Relaxed surfaces of Ir (Fm-3m)

Miller indices refer to the conventional cell with roughly a = 3.8 Å. A slab's termination, or an adsorbate's site, needn't be the most stable one. Unless it was free, the lattice is the bulk crystal's, which may come from another functional.

A (221) slab (Ir24), relaxed in r2SCAN:
24
Lattice="2.7183 0 0 0 8.155 0 0 0 29.0565" pbc="T T F"
Ir 0 0.1 7.297
Ir 1.359 2.276 7.88
Ir 0 4.49 8.493
Ir 1.359 6.765 9.01
Ir 0 0.905 9.756
Ir 1.359 3.191 10.396
Ir 0 5.452 10.99
Ir 1.359 7.701 11.636
Ir 0 1.818 12.278
Ir 1.359 4.073 12.938
Ir 0 6.329 13.558
Ir 1.359 0.445 14.191
Ir 0 2.726 14.866
Ir 1.359 4.997 15.498
Ir 0 7.253 16.119
Ir 1.359 1.353 16.778
Ir 0 3.626 17.421
Ir 1.359 5.874 18.067
Ir 0 8.135 18.66
Ir 1.359 2.266 19.301
Ir 0 4.562 20.046
Ir 1.359 6.836 20.564
Ir 0 0.896 21.177
Ir 1.359 3.071 21.76

A (100) slab (Ir8), relaxed in r2SCAN:
8
Lattice="2.7183 0 0 0 2.7183 0 0 0 27.7751" pbc="T T F"
Ir 0 0 7.251
Ir 1.359 1.359 9.061
Ir 0 0 11.007
Ir 1.359 1.359 12.93
Ir 0 0 14.845
Ir 1.359 1.359 16.769
Ir 0 0 18.714
Ir 1.359 1.359 20.524

A (221) slab (Ir48), relaxed in r2SCAN:
48
Lattice="2.7183 0 0 0 16.31 0 0 0 29.6973" pbc="T T F"
Ir 0 0.113 7.308
Ir 1.359 2.292 7.889
Ir 1.359 10.5 7.937
Ir 0 4.513 8.511
Ir 0 12.674 8.504
Ir 1.359 14.914 9.017
Ir 1.359 6.761 9.129
Ir 0 9.009 9.65
Ir 0 0.917 9.759
Ir 1.359 3.19 10.41
Ir 1.359 11.33 10.385
Ir 0 5.441 11.019
Ir 0 13.625 11.009
Ir 1.359 7.711 11.634
Ir 1.359 15.862 11.637
Ir 0 1.817 12.288
Ir 0 9.971 12.266
Ir 1.359 4.083 12.942
Ir 1.359 12.231 12.915
Ir 0 6.336 13.572
Ir 0 14.487 13.567
Ir 1.359 0.447 14.196
Ir 1.359 8.594 14.194
Ir 0 10.872 14.818
Ir 0 2.72 14.879
Ir 1.359 4.998 15.503
Ir 1.359 13.145 15.501
Ir 0 7.256 16.125
Ir 0 15.415 16.131
Ir 1.359 1.361 16.783
Ir 1.359 9.509 16.756
Ir 0 3.621 17.431
Ir 0 11.775 17.41
Ir 1.359 5.881 18.063
Ir 1.359 14.04 18.06
Ir 0 8.151 18.679
Ir 0 16.277 18.688
Ir 1.359 2.262 19.312
Ir 1.359 10.402 19.287
Ir 0 12.674 19.938
Ir 0 4.583 20.047
Ir 1.359 6.831 20.569
Ir 1.359 14.988 20.681
Ir 0 0.918 21.194
Ir 0 9.078 21.186
Ir 1.359 3.091 21.76
Ir 1.359 11.3 21.808
Ir 0 13.479 22.389

A (311) slab (Ir26), relaxed in r2SCAN:
26
Lattice="2.7183 0 0 0 9.0157 0 0 0 29.3884" pbc="T T F"
Ir 0 8.954 7.341
Ir 0 2.421 8.419
Ir 1.359 6.967 8.403
Ir 0 4.9 9.387
Ir 1.359 0.423 9.519
Ir 1.359 2.888 10.628
Ir 0 7.377 10.686
Ir 0 0.826 11.82
Ir 1.359 5.318 11.759
Ir 0 3.277 12.939
Ir 1.359 7.792 12.97
Ir 1.359 1.233 14.135
Ir 0 5.733 14.081
Ir 1.359 3.684 15.254
Ir 0 8.2 15.307
Ir 0 1.641 16.449
Ir 1.359 6.142 16.418
Ir 0 4.091 17.568
Ir 1.359 8.615 17.629
Ir 0 6.556 18.702
Ir 1.359 2.03 18.761
Ir 1.359 4.495 19.869
Ir 0 0.018 20.001
Ir 0 2.497 20.969
Ir 1.359 6.966 20.985
Ir 0 4.979 22.047

A (511) slab (Ir21), relaxed in r2SCAN:
21
Lattice="2.7183 0 0 -1.3592 7.0625 0 0 0 29.1168" pbc="T T F"
Ir 1.359 7.056 7.337
Ir 0 2.592 8.011
Ir 0 5.193 8.56
Ir 1.359 0.808 9.421
Ir 1.359 3.441 10.115
Ir 1.359 6.01 10.844
Ir 0 1.568 11.611
Ir -0.001 4.177 12.339
Ir 0 6.791 13.06
Ir 1.359 2.356 13.836
Ir 1.359 4.97 14.558
Ir 0 0.521 15.281
Ir 0 3.148 16.057
Ir 0.001 5.763 16.778
Ir 1.359 1.309 17.506
Ir 1.36 3.929 18.273
Ir 1.359 6.499 19.002
Ir 0 2.069 19.695
Ir 0 4.746 20.556
Ir 1.359 0.286 21.106
Ir 1.359 2.884 21.779

A (311) slab (Ir13), relaxed in r2SCAN:
13
Lattice="2.7183 0 0 -1.3592 4.5079 0 0 0 28.2292" pbc="T T F"
Ir 1.36 4.452 7.347
Ir 0.001 2.426 8.231
Ir 1.359 0.438 9.52
Ir 1.359 2.868 10.635
Ir -0.001 0.819 11.79
Ir 0 3.282 12.95
Ir 1.359 1.229 14.115
Ir 1.359 3.685 15.28
Ir 0.001 1.64 16.439
Ir 0 4.099 17.594
Ir 1.359 2.021 18.709
Ir -0.001 0.032 19.998
Ir 0 2.515 20.882

A (310) slab (Ir52), relaxed in r2SCAN:
52
Lattice="7.1921 0 0 3.0823 6.4981 0 0 0 30.1238" pbc="T T F"
Ir -0.001 -0.001 7.402
Ir 7.706 2.552 7.909
Ir 5.608 5.869 7.909
Ir 8.188 5.178 8.382
Ir 3.068 1.94 8.492
Ir 5.614 1.339 8.952
Ir 3.616 4.498 8.952
Ir 6.162 3.897 9.546
Ir 1.041 0.658 9.644
Ir 8.746 3.294 10.206
Ir 6.724 6.49 10.206
Ir 4.129 2.612 10.809
Ir 9.254 5.853 10.809
Ir 6.675 1.953 11.413
Ir 4.625 5.194 11.413
Ir 2.063 1.305 12.012
Ir 7.19 4.547 12.026
Ir 4.632 0.642 12.626
Ir 2.565 3.91 12.626
Ir 0.003 0.002 13.248
Ir 5.129 3.244 13.241
Ir 7.706 2.592 13.843
Ir 5.644 5.851 13.843
Ir 3.088 1.953 14.46
Ir 8.213 5.194 14.452
Ir 5.653 1.297 15.062
Ir 3.594 4.551 15.062
Ir 1.034 0.654 15.671
Ir 6.159 3.895 15.664
Ir 8.733 3.256 16.281
Ir 6.685 6.495 16.281
Ir 4.118 2.604 16.883
Ir 9.243 5.846 16.876
Ir 6.681 1.939 17.498
Ir 4.615 5.206 17.498
Ir 2.057 1.301 18.098
Ir 7.184 4.544 18.112
Ir 4.622 0.655 18.711
Ir 2.572 3.895 18.711
Ir 5.118 3.237 19.314
Ir 10.268 6.494 19.315
Ir 7.693 2.555 19.917
Ir 5.605 5.856 19.917
Ir 8.206 5.19 20.48
Ir 3.085 1.951 20.578
Ir 5.631 1.35 21.172
Ir 3.633 4.509 21.172
Ir 6.179 3.908 21.631
Ir 1.059 0.67 21.741
Ir 8.733 3.297 22.215
Ir 6.721 6.477 22.215
Ir 9.248 5.849 22.722
